Relaxed surfaces of SrLaAlO4 (C2/m)

Miller indices refer to the conventional cell with roughly a = 13.1 Å, b = 3.8 Å, c = 7.5 Å, beta = 106.8°. A slab's termination, or an adsorbate's site, needn't be the most stable one. Unless it was free, the lattice is the bulk crystal's, which may come from another functional.

A (100) slab (4 Al, 4 La, 16 O and 4 Sr atoms), relaxed in r2SCAN:
28
Lattice="3.7679 0 0 0 7.5347 0 0 0 26.0315" pbc="T T F"
O 0 0.155 7.883
O 0 3.615 7.887
Sr 1.884 5.654 8.056
La 1.884 1.872 8.151
Al 0 3.766 9.831
O 0 5.642 9.81
Al 0 0 9.861
O 1.884 0.004 9.854
O 0 1.89 9.933
O 1.884 3.764 9.886
La 1.884 5.656 11.629
Sr 1.884 1.885 11.686
O 0 3.889 11.947
O 0 7.41 11.861
O 1.884 5.546 14.085
O 1.884 2.025 14.17
Sr 0 0.015 14.345
La 0 3.778 14.402
O 1.884 0.01 16.098
O 0 5.671 16.146
O 0 1.896 16.177
Al 1.884 1.9 16.17
O 1.884 3.792 16.222
Al 1.884 5.669 16.201
La 0 0.027 17.881
Sr 0 3.78 17.976
O 1.884 1.745 18.148
O 1.884 5.82 18.145
